ZrAg5Sb (P4/mmm)

This crystal was built from ZrPt5Sb (P4/mmm; itself a constructed crystal) by replacing Pt by Ag.

Method
r2SCAN: meta-GGA DFT, gave the structure
HSE06: hybrid DFT, relaxed for itself
PBEsol: plane-wave DFT, relaxed for itself

Computing times, on virtual CPUs of a shared AMD EPYC server
Method | k-points | One run
r2SCAN | 9×9×5 | 43 s on 1 CPU
PBEsol | 9×9×5 | 35 s on 1 CPU
r2SCAN+SOC | 9×9×5 | 84 s on 4 CPUs
HSE06 | 7×7×4 | 53 s on 4 CPUs
One run is the wall time to compute the 7-atom cell from scratch, at fixed geometry with those k-points, plus any analysis of its bands, orbitals and charges, which differs between methods.

The resistivity is only the part that phonons cause in a perfect, ordered crystal, by the Boltzmann equation with harmonic phonons and no thermal expansion. In tests, half of 74 compounds measured 1.1 to 2 times r2SCAN's value, or 1.2 to 2.1 times PBEsol's, in part from their defects. A quarter measured more, carbides often several times as much, and a few about a third less than was computed. The mean over directions is the inverse of the mean conductivity, and is near a polycrystal's value. HSE06 tends to make a metal's bands too wide and its moments too large, so a GGA is often nearer to measurement. The density of states is a broadened average over interpolated bands, and can be 20% or more from the value at the Fermi level itself.

Structure
The crystal is tetragonal (P4/mmm). Its primitive cell in extended XYZ format, in Å:
7
Lattice="4.223 0 0 0 4.223 0 0 0 8.1068" pbc="T T T"
Zr 0 0 0
Sb 2.111 2.111 4.053
Ag 2.111 2.111 0
Ag 0 2.111 2.068
Ag 0 2.111 6.038
Ag 2.111 0 2.068
Ag 2.111 0 6.038

Stability
At 0 K, r2SCAN finds no imaginary vibration in a supercell of 126 atoms, though the machine-learned potential PET-MAD-S 1.6 finds it unstable against strain. In r2SCAN it is unstable against its elements.

Properties
Property | r2SCAN | HSE06 | PBEsol
Formation energy (eV/atom) | 0.180 | 0.201 | 0.137
Volume per atom (Å³) | 20.65 | 20.92 | 19.94
Resistivity from phonons at 300 K (mean over directions), in μΩ cm | 46.9 | n/a | 36.5
Bulk modulus (GPa) | n/a | 78 | 94
Density of states at E_F (states/eV per atom) | 0.65 | 0.52 | 0.65

It has no band gap in r2SCAN. It has none in HSE06 either.